Relaxed structures: Fm-3m Ac(100) on Fm-3m Au(100)

1 cell of Ac(100) on 2 of Au(100), with [01-1] along [001]; the film is strained by +2.8% and +2.8% in the plane and −5.9% along its normal. The learned potential PET-MAD placed the film on the substrate, for up to three pairs of terminations. DFT then relaxed up to 6 Å on each side of the interface, with the rest of the substrate held and the rest of the film rigid, and the same atoms of each slab alone.

The interface (Ac5Au12), relaxed in r2SCAN+rVV10:
17
Lattice="2.9074 2.9074 0 -2.9074 2.9074 0 0 0 36" pbc="T T F"
Au -1.451 4.355 6.574
Au 1.456 4.355 6.574
Au 0.001 2.9 8.611
Au 0.001 5.807 8.611
Au -1.447 1.457 10.679
Au -1.447 4.364 10.679
Au -2.9 2.911 12.711
Au 0.008 2.911 12.711
Au -1.445 4.364 14.725
Au -1.445 1.458 14.757
Au -2.899 2.911 16.857
Au 0.011 2.911 16.856
Ac -1.441 4.354 19.291
Ac -1.439 1.441 22.091
Ac -1.439 4.348 24.778
Ac -1.448 1.448 27.352
Ac 1.453 1.454 29.874

The strained slab of Fm-3m Ac(100) alone (Ac5), relaxed in r2SCAN+rVV10:
5
Lattice="2.9074 2.9074 0 -2.9074 2.9074 0 0 0 24" pbc="T T F"
Ac -1.428 4.33 6.709
Ac 1.479 4.331 9.315
Ac -1.428 4.33 12.011
Ac 1.471 4.338 14.585
Ac -1.443 4.344 17.107
